Relaxed crystal structures

Rb2KMoF6 (Fm-3m), relaxed in r2SCAN+U:
{"group": "Fm-3m", "cell": {"a": 9.085}, "sites": [["Rb", "8c", 0.25, 0.25, 0.25], ["K", "4a", 0, 0, 0], ["Mo", "4b", 0.5, 0.5, 0.5], ["F", "24e", 0.2735, 0, 0]]}

KMoF6 (P42/mcm), relaxed in r2SCAN+U:
{"group": "P4_2/mcm", "cell": {"a": 5.293, "c": 9.403}, "sites": [["Mo", "2a", 0, 0, 0], ["K", "2d", 0.5, 0.5, 0.25], ["F", "4i", 0.2563, 0.2563, 0], ["F", "8o", 0.1824, 0.1824, 0.3631]]}

KMoN2F4 (Cm), relaxed in r2SCAN+U:
{"group": "Cm", "cell": {"a": 8.736, "b": 6.92, "c": 8.687, "beta": 105.41}, "sites": [["K", "2a", 0, 0, 0], ["K", "2a", 0.4875, 0, 0.4799], ["Mo", "2a", 0.1015, 0, 0.605], ["Mo", "2a", 0.6377, 0, 0.1258], ["N", "2a", 0.3167, 0, 0.8158], ["N", "2a", 0.4248, 0, 0.9162], ["N", "2a", 0.8156, 0, 0.3084], ["N", "2a", 0.9225, 0, 0.4219], ["F", "4b", 0.0146, 0.1979, 0.718], ["F", "4b", 0.026, 0.3005, 0.2118], ["F", "4b", 0.2134, 0.1979, 0.5188], ["F", "4b", 0.2247, 0.2997, 0.014]]}

NbMoO2F4 (I4/m), relaxed in r2SCAN+U:
{"group": "I4/m", "cell": {"a": 5.701, "c": 7.742}, "sites": [["Mo", "2a", 0, 0, 0], ["Nb", "2b", 0, 0, 0.5], ["O", "4e", 0, 0, 0.2611], ["F", "8h", 0.3032, 0.2083, 0]]}

NbMoO2F4 (Imm2), relaxed in r2SCAN+U:
{"group": "Imm2", "cell": {"a": 8.163, "b": 5.64, "c": 5.658}, "sites": [["Mo", "2a", 0, 0, 0], ["Nb", "2b", 0, 0.5, 0.451], ["O", "4d", 0, 0.2568, 0.2485], ["F", "4d", 0, 0.2619, 0.7377], ["F", "4c", 0.256, 0, -0.0007]]}

MoReN2F4 (Imm2), relaxed in r2SCAN+U:
{"group": "Imm2", "cell": {"a": 8.066, "b": 5.556, "c": 5.642}, "sites": [["Mo", "2a", 0, 0, 0], ["Re", "2b", 0, 0.5, 0.4342], ["N", "4d", 0, 0.2593, 0.2441], ["F", "4d", 0, 0.2619, 0.7316], ["F", "4c", 0.2599, 0, -0.0023]]}

NbMoO2F4 (C2/m), relaxed in r2SCAN+U:
{"group": "C2/m", "cell": {"a": 7.983, "b": 8.159, "c": 7.975, "beta": 90.55}, "sites": [["Mo", "4i", 0.2493, 0, 0.2497], ["Nb", "4i", 0.7725, 0, 0.2282], ["O", "4i", 0.9956, 0, 0.2503], ["O", "4i", 0.2505, 0, 0.9955], ["F", "4i", 0.5105, 0, 0.2548], ["F", "4i", 0.2554, 0, 0.5106], ["F", "8j", 0.2489, 0.256, 0.2545]]}

W2Mo2N3F9 (P1), relaxed in r2SCAN+U:
{"group": "P1", "cell": {"a": 5.576, "b": 5.611, "c": 7.902, "alpha": 90.69, "beta": 90.24, "gamma": 90.9}, "sites": [["Mo", "1a", 0, 0, 0], ["Mo", "1a", 0.4734, 0.4799, 0.4898], ["W", "1a", 0.4652, 0.4674, 0.0209], ["W", "1a", -0.0243, -0.0214, 0.4708], ["N", "1a", 0.257, 0.21, 0.0042], ["N", "1a", 0.9908, -0.0189, 0.2519], ["N", "1a", 0.4596, 0.4792, 0.2487], ["F", "1a", 0.6849, 0.7707, 0.9951], ["F", "1a", -0.0473, -0.02, 0.7379], ["F", "1a", 0.7706, 0.2897, 0.9983], ["F", "1a", 0.2009, 0.6969, -0.0263], ["F", "1a", 0.7972, 0.665, 0.5006], ["F", "1a", 0.1554, 0.2895, 0.5205], ["F", "1a", 0.4985, 0.4788, 0.7555], ["F", "1a", 0.2793, 0.7924, 0.5184], ["F", "1a", 0.6666, 0.1649, 0.4968]]}

NbMoO2F4 (P-1), relaxed in r2SCAN+U:
{"group": "P-1", "cell": {"a": 5.547, "b": 5.606, "c": 9.842, "alpha": 73.96, "beta": 73.46, "gamma": 60.54}, "sites": [["Mo", "1a", 0, 0, 0], ["Mo", "1h", 0.5, 0.5, 0.5], ["Nb", "2i", 0.2648, 0.2316, 0.2278], ["O", "2i", 0.0762, 0.1852, 0.1261], ["O", "2i", 0.3879, 0.9145, 0.8723], ["F", "2i", 0.817, 0.3748, 0.862], ["F", "2i", 0.585, 0.6825, 0.6227], ["F", "2i", 0.8857, 0.4294, 0.3722], ["F", "2i", 0.3066, 0.8884, 0.3768]]}

AgMoO2F4 (P-1), relaxed in r2SCAN:
{"group": "P-1", "cell": {"a": 5.292, "b": 5.909, "c": 7.527, "alpha": 86.59, "beta": 89.11, "gamma": 95.73}, "sites": [["Ag", "2i", 0.7459, 0.7485, 0.7419], ["Mo", "2i", 0.2436, 0.2231, 0.779], ["O", "2i", 0.065, 0.961, 0.8097], ["O", "2i", 0.6319, 0.7454, 0.0113], ["F", "2i", 0.4167, 0.536, 0.6906], ["F", "2i", 0.8775, 0.7498, 0.4786], ["F", "2i", 0.5292, 0.1177, 0.6716], ["F", "2i", 0.9685, 0.3965, 0.8163]]}

AgMoO2F4 (P-1), relaxed in r2SCAN+U:
{"group": "P-1", "cell": {"a": 5.298, "b": 5.913, "c": 7.526, "alpha": 86.42, "beta": 89.24, "gamma": 95.78}, "sites": [["Ag", "2i", 0.7459, 0.7483, 0.742], ["Mo", "2i", 0.2436, 0.2227, 0.7792], ["O", "2i", 0.0648, 0.9607, 0.8098], ["O", "2i", 0.6312, 0.7458, 0.0109], ["F", "2i", 0.4169, 0.5354, 0.6904], ["F", "2i", 0.8773, 0.7495, 0.4786], ["F", "2i", 0.5286, 0.1173, 0.6721], ["F", "2i", 0.9692, 0.3961, 0.8161]]}

AgMoO2F4 (P-1), relaxed in HSE06:
{"group": "P-1", "cell": {"a": 5.957, "b": 5.953, "c": 7.823, "alpha": 90.53, "beta": 90.09, "gamma": 98.03}, "sites": [["Ag", "2i", 0.7474, 0.7482, 0.7452], ["Mo", "2i", 0.2315, 0.2315, 0.7777], ["O", "2i", 0.0107, 1.0159, 0.7902], ["O", "2i", 0.7086, 0.7163, 0.0103], ["F", "2i", 0.486, 0.4799, 0.7087], ["F", "2i", 0.7937, 0.7841, 0.4831], ["F", "2i", 0.458, 0.0476, 0.7394], ["F", "2i", 1.0556, 0.4665, 0.7503]]}

AgMo4O6F14 (P-1), relaxed in r2SCAN:
{"group": "P-1", "cell": {"a": 5.474, "b": 5.501, "c": 12.987, "alpha": 96.37, "beta": 82.14, "gamma": 89.28}, "sites": [["Ag", "1a", 0, 0, 0], ["Mo", "2i", 0.4572, 0.3329, 0.1511], ["Mo", "2i", 0.8951, 0.7211, 0.3396], ["O", "2i", 0.2855, 0.1699, 0.0659], ["O", "2i", 0.7532, 0.2601, 0.0917], ["O", "2i", 0.127, 0.8453, 0.3934], ["F", "2i", 0.0919, 0.461, 0.2466], ["F", "2i", 0.5837, 0.5504, 0.2678], ["F", "2i", 0.4043, 0.6374, 0.1066], ["F", "2i", 0.4202, 0.1218, 0.252], ["F", "2i", 0.647, 0.9274, 0.4055], ["F", "2i", 0.9186, 0.8723, 0.217], ["F", "2i", 0.8198, 0.4765, 0.423]]}

AuMoO2F4 (P-1), relaxed in r2SCAN:
{"group": "P-1", "cell": {"a": 5.247, "b": 6.083, "c": 7.512, "alpha": 89.36, "beta": 84.75, "gamma": 98.14}, "sites": [["Au", "2i", 0.7498, 0.7498, 0.7469], ["Mo", "2i", 0.247, 0.2224, 0.7761], ["O", "2i", 0.0785, 0.9535, 0.8017], ["O", "2i", 0.6269, 0.7432, 0.0177], ["F", "2i", 0.4094, 0.5442, 0.6981], ["F", "2i", 0.8815, 0.7498, 0.4743], ["F", "2i", 0.5415, 0.1537, 0.6434], ["F", "2i", 0.9603, 0.3675, 0.8369]]}

AgMoO2F4 (C2/m), relaxed in r2SCAN+U:
{"group": "C2/m", "cell": {"a": 9.489, "b": 5.631, "c": 10.49, "beta": 119.45}, "sites": [["Ag", "2a", 0, 0, 0], ["Ag", "2c", 0, 0, 0.5], ["Mo", "4i", 0.5129, 0, 0.7747], ["O", "8j", 0.058, 0.2626, 0.8935], ["F", "8j", 0.9408, 0.2689, 0.6039], ["F", "4i", 0.7097, 0, 0.7718], ["F", "4i", 0.289, 0, 0.7115]]}

AgMoO2F4 (P2/m), relaxed in r2SCAN+U:
{"group": "P2/m", "cell": {"a": 5.657, "b": 4.057, "c": 11.615, "beta": 89.61}, "sites": [["Ag", "1a", 0, 0, 0], ["Ag", "1c", 0, 0, 0.5], ["Mo", "2m", 0.425, 0, 0.2485], ["O", "2m", 0.2884, 0, 0.1159], ["O", "2m", 0.1835, 0, 0.3396], ["F", "2m", 0.2674, 0, 0.8256], ["F", "2m", 0.37, 0, 0.6187], ["F", "2n", 0.4537, 0.5, 0.2513], ["F", "1b", 0, 0.5, 0], ["F", "1f", 0, 0.5, 0.5]]}

AgMoO2F4 (P1), relaxed in r2SCAN+U:
{"group": "P1", "cell": {"a": 5.689, "b": 5.932, "c": 5.517, "alpha": 57.21, "beta": 56.05, "gamma": 52.52}, "sites": [["Ag", "1a", 0, 0, 0], ["Mo", "1a", 0.5148, 0.4884, 0.4599], ["O", "1a", 0.7396, 0.1536, 0.38], ["O", "1a", 0.3869, 0.732, 0.1498], ["F", "1a", 0.2722, 0.8478, 0.6187], ["F", "1a", 0.5998, 0.2748, 0.866], ["F", "1a", 0.143, 0.4382, 0.7341], ["F", "1a", 0.8538, 0.5657, 0.3181]]}
